Relaxed structures: amorphous Al39Ta36Ti25 oxide

A learned potential made each cell by melting and quenching, and DFT then relaxed it at 0 K.

A cell of the glass, with its volume free (Al14O67Ta12Ti8), relaxed in r2SCAN+rVV10:
101
Lattice="10.5821 0 0 0 10.5821 0 0 0 10.5821" pbc="T T T"
O 8.089 0.012 0.052
O 5.863 0.333 0.21
O 0.042 0.948 0.437
Ta 9.864 7.162 0.382
O 4.524 8.809 0.531
Al 4.547 2.616 0.598
O 3.494 1.273 0.718
Al 10.164 2.706 0.81
Al 2.004 4.477 0.932
O 0.352 5.609 0.87
O 8.136 8.097 0.878
Al 1.758 1.04 0.983
O 0.746 8.318 0.967
O 1.379 2.834 1.103
O 8.377 2.37 1.182
O 3.863 4.142 1.161
O 7.131 4.773 1.261
Ta 7.156 0.997 1.543
O 5.785 2.241 1.772
Ti 5.287 5.084 1.884
O 9.812 3.781 2.291
O 9.358 6.758 2.321
Al 4.505 8.411 2.283
O 4.367 6.532 2.461
O 1.774 0.064 2.566
Al 7.994 3.741 2.574
O 1.904 5.095 2.647
Ta 8.129 8.369 2.724
O 2.792 8.195 2.757
Ti 0.941 8.861 2.76
O 9.745 9.342 2.938
O 7.299 10.253 2.89
Ta 10.562 5.369 3.07
O 6.157 8.199 3.051
O 5.476 4.169 3.367
O 4.44 10.013 3.43
O 7.602 2.37 3.712
Ti 2.741 6.553 3.7
O 0.899 7.077 3.711
O 8.165 5.114 3.805
O 3.205 1.97 3.999
Al 5.967 9.637 4.273
Ta 2.772 0.212 4.357
Al 4.314 3.286 4.385
O 8.155 7.725 4.642
O 1.363 9.295 4.676
O 0.182 4.677 4.782
O 3.31 4.719 4.757
O 3.399 7.301 5.34
O 7.03 0.048 5.357
Ta 7.251 2.01 5.546
Ta 7.381 5.695 5.467
O 5.582 5.938 5.465
O 5.236 2.398 5.639
O 9.437 10.082 5.729
O 5.905 8.579 5.816
O 1.465 0.738 5.885
O 3.778 10.094 5.9
O 7.295 4.002 6.136
Ti 3.89 5.551 6.301
Ta 8.076 8.853 6.286
Ti 0.523 9.613 6.262
O 8.854 2.155 6.439
Al 0.523 4.461 6.45
Ti 4.259 8.523 6.654
O 1.905 5.407 6.937
O 7.795 6.883 7.01
O 9.845 8.15 7.027
O 4.477 4.219 7.326
O 9.671 5.062 7.317
O 0.436 2.979 7.357
Al 1.324 1.51 7.46
O 1.919 8.744 7.484
O 6.562 1.658 7.562
Ta 4.716 2.401 7.837
O 2.926 1.955 7.872
O 3.858 6.699 7.891
Al 9.367 6.675 7.997
O 7.526 9.522 8.028
Ta 9.027 3.243 8.195
O 0.451 0.152 8.296
O 5.069 8.693 8.412
O 4.83 0.475 8.736
Ti 2.119 6.056 8.674
O 8.622 1.373 8.838
O 7.517 4.101 8.883
Ta 6.846 0.363 9.012
O 0.399 6.884 9.058
Ta 1.282 8.906 9.257
O 5.139 2.941 9.588
O 8.597 6.368 9.632
Ti 4.569 7.509 9.628
Al 9.683 0.204 9.735
O 9.957 8.995 9.694
O 9.976 3.405 9.774
O 2.324 4.763 9.776
O 2.662 7.555 9.824
Al 7.198 5.312 10.102
O 2.317 10.179 10.185
O 5.65 6.17 10.267
Al 4.137 10.468 10.353

A cell of the glass, with its volume free (Al12O66Ta12Ti9), relaxed in r2SCAN+rVV10:
99
Lattice="10.5453 0 0 0 10.5453 0 0 0 10.5453" pbc="T T T"
O 10.371 1.411 0.031
O 4.086 3.797 0.143
Al 9.025 8.038 0.152
O 4.031 0.604 0.404
O 1.189 3.513 0.546
O 4.613 8.247 0.468
O 8.573 9.765 0.722
Ta 9.855 3.447 0.768
Ta 0.074 10.295 0.91
O 6.672 3.806 1.003
Ta 5.95 7.306 1.345
Al 6.807 2 1.509
O 1.991 5.838 1.546
O 1.779 10.252 1.643
O 4.769 5.82 1.721
O 9.102 7.639 1.831
O 8.624 2.335 1.939
Al 3.323 0.409 1.966
O 7.211 5.932 2.206
O 9.509 4.618 2.296
O 6.929 0.476 2.423
Ti 7.958 9.601 2.46
Ta 5.89 4.606 2.748
O 6.434 8.476 2.665
O 9.961 10.429 2.736
O 5.502 2.639 2.753
Al 8.995 6.273 2.882
O 3.085 1.85 3.046
O 0.472 2.862 3.346
Ta 1.928 6.221 3.389
O 3.059 7.771 3.445
O 4.181 10.35 3.555
O 0.146 6.479 3.675
Ta 9.192 3.082 3.79
O 7.438 3.976 3.872
O 2.515 4.48 3.876
Al 4.789 1.564 4.022
O 8.689 9.041 4.178
O 5.244 5.44 4.33
Ta 2.089 2.71 4.446
O 8.103 6.474 4.471
O 8.883 1.352 4.604
Ti 3.404 9.066 4.695
Ta 10.358 10.261 4.655
O 1.092 8.871 4.886
O 1.094 1.054 4.997
O 6.184 1.423 5.095
O 3.944 2.492 5.351
O 9.345 4.081 5.407
Ti 7.974 8.001 5.532
Ti 7.637 4.899 5.623
O 2.147 6.444 5.591
O 6.67 9.531 5.682
Ti 7.541 0.69 5.837
Al 4.883 6.291 5.82
O 4.553 8.059 5.824
Al 0.821 7.516 6.172
O 3.033 10.104 6.194
O 1.765 3.461 6.296
O 6.44 3.843 6.294
O 9.578 7.55 6.323
O 9.338 10.105 6.302
O 6.578 6.525 6.428
Al 4.816 3.368 6.687
O 4.051 5.031 6.78
Al 2.27 5.123 6.922
Al 5.7 8.999 7.127
O 7.997 1.714 7.336
O 0.808 6.1 7.521
O 0.825 8.826 7.498
O 8.299 5.321 7.626
O 7.556 8.475 7.577
Ti 2.154 10.297 7.75
O 0.543 1.107 7.891
Al 1.564 2.628 7.916
Ti 9.55 8.917 7.888
O 10.355 3.389 8.089
O 5.405 10.435 8.103
O 5.048 2.755 8.342
O 2.889 1.435 8.355
Ta 9.98 5.217 8.445
O 5.295 7.688 8.361
Ta 7.091 6.738 8.503
Ta 9.327 1.634 8.634
O 2.124 4.202 8.658
O 3.028 9.31 8.904
O 8.99 10.317 8.882
O 9.146 7.234 8.999
O 6.175 5.261 9.208
Ti 4.643 1.007 9.281
Al 3.887 7.912 9.479
O 3.015 6.414 9.602
O 8.624 2.996 9.844
Ti 5.776 3.594 9.931
O 6.2 1.746 10.328
O 9.961 5.184 10.305
O 0.135 8.792 10.35
O 7.21 7.472 10.387
Ta 2.565 4.833 10.509

A cell of the glass, with its volume free (Al14O67Ta12Ti8), relaxed in r2SCAN+rVV10:
101
Lattice="10.8569 0 0 0 10.8569 0 0 0 10.8569" pbc="T T T"
Al 7.596 4.421 0.01
Al 3.852 10.529 0.118
O 9.461 3.936 0.245
O 4.848 1.079 0.473
O 2.282 0.407 0.556
Al 9.453 2.024 0.615
O 7.756 1.582 0.903
O 10.304 0.506 0.957
O 4.102 9.064 0.982
O 1.716 3.44 1.273
O 6.57 3.989 1.343
Ta 0.74 10.201 1.356
Ta 4.494 7.335 1.521
O 6.347 7.424 1.588
Al 2.234 1.834 1.717
O 8.653 5.836 1.773
O 2.512 6.784 1.871
Ti 9.82 4.598 2.159
Ti 2.557 4.832 2.204
O 4.361 5.17 2.303
O 9.523 2.648 2.384
O 10.491 8.732 2.354
O 0.52 5.574 2.474
O 3.653 2.244 2.624
Al 7.441 6.717 2.686
O 1.285 0.746 2.791
O 1.994 9.245 2.763
O 8.561 10.678 2.798
Al 5.867 4.303 2.932
Ti 1.15 7.59 2.873
O 6.048 1.284 3.128
Ta 7.928 1.564 3.068
Al 9.177 9.239 3.428
O 4.636 7.966 3.592
O 7.356 3.365 3.787
O 6.674 5.65 3.836
O 8.176 7.87 3.769
Ti 4.546 1.675 4.038
O 2.275 4.619 3.971
O 4.068 10.585 4.019
Al 2.279 10.664 3.97
O 9.666 4.849 4.075
O 4.897 3.599 4.548
O 0.959 7.081 4.543
Ti 0.664 5.193 4.562
Ti 5.043 9.163 4.764
O 8.193 1.178 4.936
O 2.539 1.452 4.884
Ti 7.972 4.573 5.029
O 6.832 9.764 5.051
O 9.577 9.292 5.209
O 1.553 9.778 5.322
O 0.618 3.504 5.488
Ta 7.832 7.999 5.82
O 3.961 6.092 5.851
O 5.36 1.172 5.974
O 8.374 6.254 5.955
O 6.007 7.602 6.026
O 8.867 3.469 6.124
Ti 7.065 0.565 6.202
Ta 4.69 4.414 6.32
O 0.084 0.869 6.383
Ta 1.762 2.149 6.414
Ta 0.102 9.792 6.402
O 4.062 9.167 6.52
O 6.554 3.999 6.685
O 0.342 5.592 6.663
O 3.183 3.439 6.859
Al 10.347 3.998 6.866
Ta 4.403 7.385 7.259
O 2.655 0.839 7.489
O 8.342 8.633 7.548
O 6.291 10.25 7.547
O 8.216 1.513 7.621
O 0.346 8.268 7.569
Ta 4.449 0.202 7.793
Al 7.818 3.332 7.84
O 0.355 2.743 7.865
O 4.979 5.565 8.042
Al 9.986 1.31 8.092
O 2.706 7.115 8.161
O 9.3 4.272 8.343
Ta 0.976 6.347 8.278
O 10.265 10.42 8.296
O 5.179 1.644 8.697
O 5.723 7.9 8.697
Al 7.05 9.184 8.838
O 1.031 4.803 9.316
Ta 10.044 8.731 9.326
O 3.947 10.1 9.281
Al 10.476 3.701 9.537
Al 5.717 6.284 9.542
O 10.427 6.878 9.451
O 7.186 3.141 9.573
O 10.021 1.962 9.783
O 6.823 10.636 9.894
O 7.27 5.817 9.961
O 8.384 8.753 10.04
Ta 6.371 1.461 10.364
O 0.546 9.149 10.61
O 4.45 6.467 10.72

A cell of the glass, with its volume free (Al12O64Ta12Ti8), relaxed in r2SCAN+rVV10:
96
Lattice="10.7013 0 0 0 10.7013 0 0 0 10.7013" pbc="T T T"
O 7.182 4.616 0.251
O 9.657 3.754 0.549
O 4.763 8.65 0.749
O 5.307 1.104 0.837
O 1.871 2.176 0.815
O 2.454 9.586 0.752
O 4.941 4.602 1.073
O 10.645 10.093 1.213
O 3.075 6.666 1.267
O 8.113 8.034 1.579
Al 6.684 4.35 1.877
Al 9.987 4.435 2.146
O 0.076 6.054 2.219
Ti 3.502 8.725 2.154
Ta 4.048 5.546 2.53
O 7.038 10.469 2.495
Ta 2.077 2.472 2.599
O 2.631 4.286 2.557
Ta 5.44 0.908 2.652
O 6.422 2.847 2.805
O 8.324 4.667 2.812
Al 0.5 10.065 2.844
O 6.073 5.692 2.887
O 4.343 10.066 3.013
O 3.793 1.862 3.052
O 0.275 3.373 3.147
O 1.562 8.636 3.058
Ta 7.943 9.021 3.216
O 0.888 0.956 3.409
O 3.922 7.374 3.373
Ta 0.217 7.212 3.639
O 9.903 9.047 3.566
Ti 7.536 6.011 4.064
O 6.908 7.767 4.129
O 8.919 2.302 4.415
O 9.302 6.648 4.405
O 4.035 5.251 4.503
O 6.162 1.265 4.581
Ta 7.215 2.923 4.638
O 1.412 6.481 4.927
Ta 0.11 2.38 4.96
O 2.121 2.451 4.977
O 7.878 10.067 4.987
Ti 3.364 6.793 5.149
O 7.102 4.719 5.266
O 3.971 8.446 5.703
O 0.139 3.933 5.975
O 10.62 0.962 6.153
Ta 6.906 0.204 6.288
Ta 3.297 1.843 6.375
O 4.786 0.584 6.538
O 7.1 2.336 6.545
O 4.305 3.381 6.631
O 2.388 10.349 6.585
Ti 1.201 5.296 6.798
O 2.96 6.176 6.845
O 6.069 9.309 7.024
O 5.483 6.269 7.143
Ti 4.053 9.536 7.067
O 10.623 8.805 7.275
Ti 0.67 10.376 7.278
O 8.096 7.431 7.535
O 8.207 0.163 7.617
Ti 4.215 4.957 7.73
O 0.093 6.182 7.749
O 2.323 1.867 7.866
O 2.199 4.314 8.007
Ta 6.349 7.648 8.095
Al 6.962 2.911 8.24
Al 9.715 7.482 8.278
O 4.276 8.25 8.442
O 5.85 4.205 8.651
O 6.37 1.396 9.009
O 8.503 3.383 8.968
O 1.013 10.528 9.11
Al 7.669 0.091 9.317
O 0.305 2.348 9.281
O 4.025 10.613 9.257
O 3.981 5.676 9.488
Ta 1.964 3.094 9.623
O 7.149 9.121 9.577
O 3.83 2.736 9.754
O 9.007 6.394 9.789
O 1.894 7.793 9.846
O 9.729 8.586 9.791
Al 4.832 1.345 9.887
O 6.42 6.805 9.852
Al 9.506 2.328 10.092
Al 8.682 4.75 10.096
Ti 3.72 9.041 10.077
Al 5.623 5.173 10.17
O 8.733 0.861 10.403
Al 2.502 6.186 10.368
Ta 0.673 9.295 10.418
O 1.56 4.739 10.458
Al 8.029 7.807 10.512

A cell of the glass, with its volume free (Al14O69Ta12Ti9), relaxed in r2SCAN+rVV10:
104
Lattice="10.8717 0 0 0 10.8717 0 0 0 10.8717" pbc="T T T"
Ta 2.065 6.952 0.084
O 2.154 1.476 0.191
O 3.782 3.891 0.204
O 1.465 8.682 0.282
O 6.464 2.838 0.718
Al 0.546 1.624 0.768
Al 8.742 8.187 0.822
O 7.02 8.589 0.869
O 8.579 4.121 0.994
O 3.71 6.871 1.029
O 3.916 10.07 0.96
Al 5.233 4.042 1.13
Ta 5.557 7.486 1.181
O 8.327 0.897 1.339
O 6.214 5.622 1.327
O 0.474 3.227 1.392
O 1.297 5.832 1.461
Al 0.621 9.524 1.598
O 0.011 0.365 1.905
O 10.21 8.347 1.891
Al 6.814 1.644 1.971
Ta 8.077 5.277 2.317
O 8.142 7.172 2.415
O 5.544 0.551 2.477
Ta 0.705 4.498 2.705
O 5.046 3.549 2.808
O 9.955 5.643 2.771
O 2 9.637 2.751
Ta 3.858 10.679 2.809
O 5.223 8.055 2.937
Ti 9.378 0.92 3.144
Al 9.737 7.423 3.345
O 3.066 1.418 3.365
O 7.765 2.041 3.427
O 2.508 4.238 3.447
O 9.038 10.133 3.648
O 10.442 3.118 3.78
Ti 3.859 2.96 3.992
O 7.492 4.653 3.971
O 0.094 8.363 4.316
Al 1.822 8.873 4.328
O 4.022 9.697 4.395
O 0.829 5.577 4.597
O 4.499 5.883 4.739
O 2.698 7.415 4.659
Al 7.049 3.107 4.803
Ta 4.738 7.762 4.845
O 10.243 0.902 4.907
O 5.485 2.186 4.946
O 9.101 6.805 4.942
Ti 2.701 5.462 5.077
Ti 10.206 9.9 5.187
O 6.533 7.418 5.452
O 1.394 10.066 5.573
Ta 10.204 2.802 5.687
O 3.46 3.697 5.7
Al 10.451 5.981 5.748
O 8.184 2.329 5.934
Ti 7.646 6.036 5.909
O 9.492 4.532 6.024
O 6.596 4.428 6.227
O 1.056 3.004 6.28
Ti 5.33 1.13 6.442
O 9.097 9.263 6.36
O 6.789 0.043 6.57
O 4.189 8.415 6.603
O 3.663 0.618 6.674
O 2.249 5.449 6.958
Al 2.408 3.643 7.259
Al 7.651 9.543 7.312
Ta 2.386 10.036 7.303
O 10.768 6.5 7.364
O 9.911 1.912 7.545
Ti 7.998 1.536 7.645
O 6.14 2.291 7.634
O 8.187 6.376 7.594
O 1.651 8.389 7.635
O 5.147 6.131 7.824
Ta 5.597 4.325 7.92
Al 1.573 6.696 8.093
O 6.471 8.573 8.095
O 1.247 0.249 8.22
O 3.9 3.569 8.287
Ti 4.833 7.881 8.341
O 8.464 10.706 8.411
Al 0.354 1.681 8.693
O 3.838 9.723 8.694
O 1.611 2.934 8.8
Ta 9.578 6.057 8.985
O 2.994 6.896 9.247
O 9.208 4.326 9.331
O 7.995 2.05 9.446
O 6.517 4.422 9.497
O 0.621 6.254 9.641
O 4.399 1.253 9.778
Ti 3.14 2.577 10.03
O 10.382 1.299 10.226
Ta 4.823 10.342 10.224
O 5.072 8.267 10.263
Ta 8.556 0.276 10.373
Al 7.818 3.563 10.356
O 6.65 10.743 10.361
O 8.87 6.899 10.471
O 9.389 9.562 10.722

A cell of the glass, with its volume free (Al12O64Ta12Ti8), relaxed in r2SCAN+rVV10:
96
Lattice="10.4988 0 0 0 10.4988 0 0 0 10.4988" pbc="T T T"
O 3.058 4.07 0.035
Ti 3.517 0.356 0.079
O 4.319 7.013 0.079
O 9.991 8.081 0.246
Ta 7.166 0.163 0.292
O 9.172 0.221 0.288
O 10.439 2.9 0.301
Al 5.887 6.112 0.547
Ti 0.39 9.944 0.451
O 10.18 5.627 0.765
Al 3.037 7.99 0.814
O 3.463 1.898 1.155
O 7.66 1.984 1.15
O 7.718 4.522 1.172
Al 9.455 1.842 1.293
O 3.659 9.582 1.282
O 5.394 3.327 1.514
O 2.015 6.892 1.797
Ta 0.006 7.096 1.907
O 0.291 0.8 1.96
O 6.857 10.001 2.002
O 5.868 6.103 2.231
O 0.623 9.009 2.158
O 1.721 3.18 2.529
Ta 3.719 3.332 2.683
Ta 7.171 3.369 2.676
O 9.213 2.823 2.835
O 9 7.302 2.982
O 3.303 5.051 3.256
O 10.448 5.276 3.355
O 3.927 7.827 3.4
Al 2.594 6.645 3.457
Ti 0.212 10.305 3.522
Ta 0.345 3.441 3.702
Al 5.492 6.927 3.661
O 6.992 1.656 3.822
O 5.436 3.497 3.781
O 8.925 10.153 3.757
O 7.763 4.676 3.938
Ta 7.022 9.992 3.931
O 6.626 8.196 4.046
O 5.079 0.115 4.051
Al 8.929 5.94 4.073
Al 3.76 9.417 4.177
O 2.19 10.198 4.218
O 3.464 2.196 4.255
O 1.246 7.335 4.306
O 0.441 1.479 4.404
Al 2.116 1.296 4.976
Ta 5.49 2.055 5.14
O 5.145 6.109 5.154
O 1.057 3.617 5.436
O 9.427 6.436 5.716
Al 0.297 7.65 5.714
O 4.018 8.849 5.856
O 10.157 9.323 5.875
O 6.799 10.031 6.036
O 7.063 2.29 6.253
O 4.884 3.539 6.251
O 4.564 0.954 6.498
O 1.899 1.42 6.713
O 9.325 3.701 6.677
Ti 5.263 5.246 6.654
Al 0.479 2.712 6.905
Ta 5.204 9.48 7.055
O 7.094 5.414 7.19
Ti 8.861 5.352 7.231
O 9.71 1.42 7.276
O 1.082 7.495 7.251
Ta 9.29 9.976 7.449
Al 3.303 1.105 7.698
O 3.836 5.61 7.773
O 5.731 7.863 7.818
Ta 7.945 2.417 7.865
O 8.391 8.386 7.872
O 1.101 3.287 8.456
O 3.951 10.139 8.535
O 7.814 0.601 8.572
O 9.66 6.201 8.716
O 0.083 9.59 8.721
O 6.246 2.721 8.795
Al 7.116 7.798 8.891
O 8.543 3.906 8.981
Ta 0.593 7.549 9.027
O 3.485 2.165 9.052
Ti 3.509 5.616 9.508
O 1.818 6.266 9.596
O 5.33 4.836 9.92
O 6.73 9.067 9.998
Ti 1.563 2.781 10.067
Ta 4.916 2.939 10.129
O 7.336 6.511 10.066
O 1.637 0.776 10.189
O 1.854 8.704 10.188
Ti 8.707 5.148 10.324
O 5.432 0.98 10.46
